Relaxed structures: Pm-3m BaZrO3(100) on Pmna PdP2O6(010)

3 cells of BaZrO3(100) on 1 of PdP2O6(010), with [010] along [001]; the film is strained by −0.3% and −1.1% in the plane and +0.6% along its normal. The learned potential PET-MAD placed the film on the substrate, for up to three pairs of terminations. DFT then relaxed up to 6 Å on each side of the interface, with the rest of the substrate held and the rest of the film rigid, and the same atoms of each slab alone.

The interface (15 Ba, 105 O, 20 P, 10 Pd and 15 Zr atoms), relaxed in r2SCAN+rVV10:
165
Lattice="4.148 0 0 0 12.543 0 0 0 60.48" pbc="T T F"
O 3.577 1.114 7.608
O 1.051 3.144 7.743
O 2.644 5.205 7.681
P 0.037 2.129 8.458
P 2.053 4.141 8.489
O 3.125 3.135 9.124
O 0.863 1.599 9.665
O 1.225 4.637 9.71
Pd 0.08 0.106 10.617
Pd 2.007 6.159 10.611
O 2.776 7.687 11.748
O 3.44 11.132 11.755
O 3.34 1.437 11.852
O 2.895 4.84 11.869
O 1.038 3.137 12.184
O 1.035 9.409 12.151
P 2.069 8.413 12.846
P 0.002 10.401 12.849
P 4.144 2.166 12.888
P 2.08 4.105 12.891
O 3.108 9.408 13.542
O 3.111 3.134 13.623
O 0.767 1.421 13.926
O 1.307 4.851 13.926
O 1.307 7.692 13.926
O 0.767 11.122 13.926
Pd 0 0 15.103
Pd 2.074 6.271 15.103
O 3.381 1.421 16.28
O 2.841 4.851 16.28
O 2.841 7.692 16.28
O 3.381 11.122 16.28
O 1.037 3.136 16.628
O 1.037 9.407 16.628
P 0 2.156 17.331
P 2.074 4.116 17.331
P 2.074 8.427 17.331
P 0 10.387 17.331
O 3.111 3.136 18.035
O 3.111 9.407 18.035
O 0.767 1.421 18.382
O 1.307 4.851 18.382
O 1.307 7.692 18.382
O 0.767 11.122 18.382
Pd 0 0 19.559
Pd 2.074 6.271 19.559
O 3.381 1.421 20.736
O 2.841 4.851 20.736
O 2.841 7.692 20.736
O 3.381 11.122 20.736
O 1.037 3.136 21.084
O 1.037 9.407 21.084
P 0 2.156 21.787
P 2.074 4.116 21.787
P 2.074 8.427 21.787
P 0 10.387 21.787
O 3.111 3.136 22.491
O 3.111 9.407 22.491
O 0.767 1.421 22.838
O 1.307 4.851 22.838
O 1.307 7.692 22.838
O 0.767 11.122 22.838
Pd 0 0 24.015
Pd 2.074 6.271 24.015
O 3.4 1.404 25.232
O 2.823 4.871 25.236
O 2.846 7.692 25.179
O 3.365 11.127 25.179
O 1.03 9.41 25.492
O 1.038 3.137 25.572
P 2.063 8.433 26.22
P 4.144 10.385 26.222
P 0.007 2.151 26.285
P 2.068 4.121 26.288
O 3.103 9.409 26.932
O 3.112 3.136 26.983
O 1.267 7.705 27.26
O 0.787 11.111 27.267
O 0.743 1.448 27.382
O 1.332 4.821 27.387
Pd 2.08 6.323 28.517
Pd 4.109 12.502 28.508
O 2.831 7.749 29.671
O 3.324 11.093 29.662
O 1.001 9.421 30.044
P 2.039 8.435 30.759
P 4.111 10.409 30.756
O 3.074 9.424 31.473
O 0.669 11.248 31.747
O 1.331 7.599 31.751
O 3.069 3.154 33.902
O 0.985 1.074 33.996
Zr 0.995 3.155 34.049
O 1.005 5.234 33.997
Zr 1.015 7.342 33.958
Zr 0.976 11.51 33.956
O 3.106 7.32 34.091
O 0.995 9.426 34.122
O 3.033 11.533 34.088
Ba 3.059 1.014 36.021
O 0.995 3.154 36.018
Ba 3.078 5.296 36.022
O 1.027 7.294 36.04
Ba 3.069 9.427 36.002
O 0.963 11.558 36.039
O 3.069 3.155 38.136
Zr 1 7.339 38.142
O 0.994 9.426 38.148
Zr 0.989 11.514 38.142
O 0.993 1.072 38.156
Zr 0.995 3.155 38.172
O 0.996 5.237 38.156
O 3.075 7.323 38.159
O 3.062 11.529 38.159
Ba 3.069 1.064 40.247
O 0.995 3.155 40.247
Ba 3.069 5.245 40.247
O 0.995 7.336 40.247
Ba 3.069 9.426 40.247
O 0.995 11.517 40.247
O 0.995 1.064 42.357
Zr 0.995 3.155 42.357
O 3.069 3.155 42.357
O 0.995 5.245 42.357
Zr 0.995 7.336 42.357
O 3.069 7.336 42.357
O 0.995 9.426 42.357
Zr 0.995 11.517 42.357
O 3.069 11.517 42.357
Ba 3.069 1.064 44.466
O 0.995 3.155 44.466
Ba 3.069 5.245 44.466
O 0.995 7.336 44.466
Ba 3.069 9.426 44.466
O 0.995 11.517 44.466
O 0.995 1.064 46.576
Zr 0.995 3.155 46.576
O 3.069 3.155 46.576
O 0.995 5.245 46.576
Zr 0.995 7.336 46.576
O 3.069 7.336 46.576
O 0.995 9.426 46.576
Zr 0.995 11.517 46.576
O 3.069 11.517 46.576
Ba 3.068 1.063 48.652
O 0.995 3.154 48.671
Ba 3.068 5.244 48.652
O 0.995 7.335 48.671
Ba 3.068 9.425 48.652
O 0.995 11.516 48.671
O 0.992 1.061 50.807
O 3.067 3.146 50.801
Zr 0.994 3.154 50.828
O 0.992 5.242 50.807
Zr 0.994 7.335 50.828
O 3.067 7.327 50.801
O 0.992 9.423 50.807
Zr 0.994 11.516 50.828
O 3.067 11.508 50.801
Ba 3.074 1.065 52.74
Ba 3.074 5.246 52.74
Ba 3.074 9.427 52.74
O 0.987 3.149 52.876
O 0.987 7.33 52.876
O 0.987 11.511 52.876

The strained slab of Pm-3m BaZrO3(100) alone (15 Ba, 45 O and 15 Zr atoms), relaxed in r2SCAN+rVV10:
75
Lattice="4.148 0 0 0 12.543 0 0 0 32" pbc="T T F"
O 0.996 1.064 6.598
Zr 0.992 3.156 6.611
O 3.069 3.153 6.559
O 0.996 5.245 6.598
Zr 0.992 7.337 6.611
O 3.069 7.334 6.559
O 0.996 9.426 6.598
Zr 0.992 11.518 6.611
O 3.069 11.515 6.559
Ba 3.067 1.067 8.533
Ba 3.067 5.248 8.533
Ba 3.067 9.429 8.533
O 0.994 3.155 8.603
O 0.994 7.337 8.603
O 0.994 11.518 8.603
O 0.994 1.066 10.723
Zr 0.992 3.157 10.728
O 3.067 3.154 10.716
O 0.994 5.247 10.723
Zr 0.992 7.338 10.728
O 3.067 7.335 10.716
O 0.994 9.428 10.723
Zr 0.992 11.519 10.728
O 3.067 11.516 10.716
Ba 3.067 1.068 12.812
O 0.993 3.158 12.812
Ba 3.067 5.249 12.812
O 0.993 7.339 12.812
Ba 3.067 9.43 12.812
O 0.993 11.52 12.812
O 0.993 1.068 14.922
Zr 0.993 3.158 14.922
O 3.067 3.158 14.922
O 0.993 5.249 14.922
Zr 0.993 7.339 14.922
O 3.067 7.339 14.922
O 0.993 9.43 14.922
Zr 0.993 11.52 14.922
O 3.067 11.52 14.922
Ba 3.067 1.068 17.031
O 0.993 3.158 17.031
Ba 3.067 5.249 17.031
O 0.993 7.339 17.031
Ba 3.067 9.43 17.031
O 0.993 11.52 17.031
O 0.993 1.068 19.14
Zr 0.993 3.158 19.14
O 3.067 3.158 19.14
O 0.993 5.249 19.14
Zr 0.993 7.339 19.14
O 3.067 7.339 19.14
O 0.993 9.43 19.14
Zr 0.993 11.52 19.14
O 3.067 11.52 19.14
Ba 3.067 1.067 21.217
O 0.993 3.157 21.236
Ba 3.067 5.247 21.217
O 0.993 7.338 21.236
Ba 3.067 9.428 21.217
O 0.993 11.519 21.236
O 0.99 1.065 23.371
O 3.065 3.15 23.366
Zr 0.993 3.157 23.392
O 0.99 5.246 23.371
Zr 0.993 7.338 23.392
O 3.065 7.331 23.366
O 0.99 9.427 23.371
Zr 0.993 11.519 23.392
O 3.065 11.512 23.366
Ba 3.072 1.069 25.305
Ba 3.072 5.25 25.305
Ba 3.072 9.431 25.305
O 0.986 3.153 25.441
O 0.986 7.334 25.441
O 0.986 11.515 25.441

The interface (15 Ba, 105 O, 20 P, 10 Pd and 15 Zr atoms), relaxed in r2SCAN+rVV10:
165
Lattice="4.148 0 0 0 12.543 0 0 0 60.48" pbc="T T F"
O 3.577 1.114 7.539
O 2.644 5.205 7.613
O 1.051 3.144 7.675
P 0.037 2.129 8.389
P 2.053 4.141 8.42
O 3.125 3.135 9.055
O 0.863 1.599 9.597
O 1.225 4.637 9.642
Pd 0.08 0.106 10.549
Pd 2.007 6.159 10.542
O 2.776 7.687 11.679
O 3.44 11.132 11.687
O 3.34 1.437 11.784
O 2.895 4.84 11.8
O 1.038 3.137 12.115
O 1.035 9.409 12.083
P 4.144 2.166 12.82
P 2.08 4.105 12.823
P 2.069 8.413 12.778
P 0.002 10.401 12.781
O 3.108 9.408 13.473
O 3.111 3.134 13.554
O 0.767 1.421 13.858
O 1.307 4.851 13.858
O 1.307 7.692 13.858
O 0.767 11.122 13.858
Pd 0 0 15.035
Pd 2.074 6.271 15.035
O 3.381 1.421 16.212
O 2.841 4.851 16.212
O 2.841 7.692 16.212
O 3.381 11.122 16.212
O 1.037 3.136 16.559
O 1.037 9.407 16.559
P 0 2.156 17.263
P 2.074 4.116 17.263
P 2.074 8.427 17.263
P 0 10.387 17.263
O 3.111 3.136 17.966
O 3.111 9.407 17.966
O 0.767 1.421 18.314
O 1.307 4.851 18.314
O 1.307 7.692 18.314
O 0.767 11.122 18.314
Pd 0 0 19.491
Pd 2.074 6.271 19.491
O 3.381 1.421 20.668
O 2.841 4.851 20.668
O 2.841 7.692 20.668
O 3.381 11.122 20.668
O 1.037 3.136 21.015
O 1.037 9.407 21.015
P 0 2.156 21.719
P 2.074 4.116 21.719
P 2.074 8.427 21.719
P 0 10.387 21.719
O 3.111 3.136 22.422
O 3.111 9.407 22.422
O 0.767 1.421 22.77
O 1.307 4.851 22.77
O 1.307 7.692 22.77
O 0.767 11.122 22.77
Pd 0 0 23.947
Pd 2.074 6.271 23.947
O 2.853 7.701 25.09
O 3.365 11.134 25.114
O 3.404 1.403 25.171
O 2.817 4.872 25.18
O 1.028 9.414 25.406
O 1.039 3.133 25.526
P 2.063 8.438 26.128
P 0.007 2.142 26.233
P 2.071 4.118 26.235
P 4.146 10.385 26.151
O 3.1 9.407 26.85
O 3.115 3.131 26.929
O 1.262 7.696 27.156
O 0.792 11.093 27.203
O 0.735 1.433 27.331
O 1.349 4.821 27.344
Pd 2.155 6.357 28.393
Pd 0.001 12.477 28.485
O 2.943 7.847 29.437
O 3.409 11.075 29.684
O 1.079 9.403 30.02
P 2.139 8.364 30.615
P 0.051 10.367 30.766
O 3.143 9.333 31.421
O 1.543 7.392 31.548
O 0.657 11.159 31.853
Ba 2.669 7.11 34.045
Ba 2.582 11.232 33.977
O 0.607 1.004 34.077
O 0.581 4.922 34.088
O 0.626 9.099 34.099
Ba 2.66 2.916 34.162
Zr 0.582 0.815 36.093
Zr 0.589 5.009 36.115
Zr 0.586 9.184 36.103
O 0.599 11.28 36.072
O 2.662 0.831 36.156
O 0.59 2.915 36.236
O 2.663 4.989 36.169
O 0.598 7.087 36.182
O 2.667 9.195 36.17
Ba 2.661 11.277 38.244
O 0.59 0.792 38.272
Ba 2.662 2.91 38.255
O 0.588 5.014 38.284
Ba 2.663 7.094 38.251
O 0.594 9.205 38.277
Zr 0.59 0.822 40.364
O 2.664 0.822 40.364
O 0.59 2.913 40.364
Zr 0.59 5.003 40.364
O 2.664 5.003 40.364
O 0.59 7.094 40.364
Zr 0.59 9.184 40.364
O 2.664 9.184 40.364
O 0.59 11.275 40.364
O 0.59 0.822 42.473
Ba 2.664 2.913 42.473
O 0.59 5.003 42.473
Ba 2.664 7.094 42.473
O 0.59 9.184 42.473
Ba 2.664 11.275 42.473
Zr 0.59 0.822 44.583
O 2.664 0.822 44.583
O 0.59 2.913 44.583
Zr 0.59 5.003 44.583
O 2.664 5.003 44.583
O 0.59 7.094 44.583
Zr 0.59 9.184 44.583
O 2.664 9.184 44.583
O 0.59 11.275 44.583
O 0.59 0.822 46.692
Ba 2.664 2.913 46.692
O 0.59 5.003 46.692
Ba 2.664 7.094 46.692
O 0.59 9.184 46.692
Ba 2.664 11.275 46.692
Zr 0.588 0.821 48.776
O 2.665 0.82 48.787
O 0.593 2.912 48.78
Zr 0.588 5.002 48.776
O 2.665 5.001 48.787
O 0.593 7.093 48.78
Zr 0.588 9.183 48.776
O 2.665 9.182 48.787
O 0.593 11.274 48.78
O 0.592 0.821 50.902
O 0.592 5.002 50.902
O 0.592 9.182 50.902
Ba 2.662 2.91 50.971
Ba 2.662 7.091 50.971
Ba 2.662 11.272 50.971
Zr 0.588 0.818 52.894
O 2.665 0.819 52.945
O 0.593 2.91 52.906
Zr 0.588 4.999 52.894
O 2.665 5 52.945
O 0.593 7.091 52.906
Zr 0.588 9.18 52.894
O 2.665 9.181 52.945
O 0.593 11.272 52.906

The strained slab of Pm-3m BaZrO3(100) alone (15 Ba, 45 O and 15 Zr atoms), relaxed in r2SCAN+rVV10:
75
Lattice="4.148 0 0 0 12.543 0 0 0 32" pbc="T T F"
O 0.587 0.815 6.56
O 0.587 4.996 6.56
O 0.587 9.177 6.56
Ba 2.662 2.907 6.695
Ba 2.662 7.088 6.695
Ba 2.662 11.269 6.695
Zr 0.587 0.816 8.61
O 2.661 0.813 8.64
O 0.588 2.905 8.636
Zr 0.587 4.997 8.61
O 2.661 4.994 8.64
O 0.588 7.086 8.636
Zr 0.587 9.178 8.61
O 2.661 9.175 8.64
O 0.588 11.267 8.636
O 0.588 0.816 10.761
Ba 2.661 2.908 10.787
O 0.588 4.997 10.761
Ba 2.661 7.089 10.787
O 0.588 9.178 10.761
Ba 2.661 11.27 10.787
Zr 0.588 0.817 12.861
O 2.662 0.817 12.861
O 0.588 2.907 12.861
Zr 0.588 4.998 12.861
O 2.662 4.998 12.861
O 0.588 7.088 12.861
Zr 0.588 9.179 12.861
O 2.662 9.179 12.861
O 0.588 11.269 12.861
O 0.588 0.817 14.97
Ba 2.662 2.907 14.97
O 0.588 4.998 14.97
Ba 2.662 7.088 14.97
O 0.588 9.179 14.97
Ba 2.662 11.269 14.97
Zr 0.588 0.817 17.08
O 2.662 0.817 17.08
O 0.588 2.907 17.08
Zr 0.588 4.998 17.08
O 2.662 4.998 17.08
O 0.588 7.088 17.08
Zr 0.588 9.179 17.08
O 2.662 9.179 17.08
O 0.588 11.269 17.08
O 0.588 0.817 19.189
Ba 2.662 2.907 19.189
O 0.588 4.998 19.189
Ba 2.662 7.088 19.189
O 0.588 9.179 19.189
Ba 2.662 11.269 19.189
Zr 0.586 0.816 21.273
O 2.662 0.814 21.285
O 0.59 2.906 21.278
Zr 0.586 4.997 21.273
O 2.662 4.995 21.285
O 0.59 7.087 21.278
Zr 0.586 9.178 21.273
O 2.662 9.176 21.285
O 0.59 11.268 21.278
O 0.589 0.815 23.399
O 0.589 4.996 23.399
O 0.589 9.177 23.399
Ba 2.66 2.905 23.469
Ba 2.66 7.086 23.469
Ba 2.66 11.267 23.469
Zr 0.586 0.813 25.392
O 2.663 0.814 25.442
O 0.591 2.905 25.403
Zr 0.586 4.994 25.392
O 2.663 4.995 25.442
O 0.591 7.086 25.403
Zr 0.586 9.175 25.392
O 2.663 9.176 25.442
O 0.591 11.267 25.403
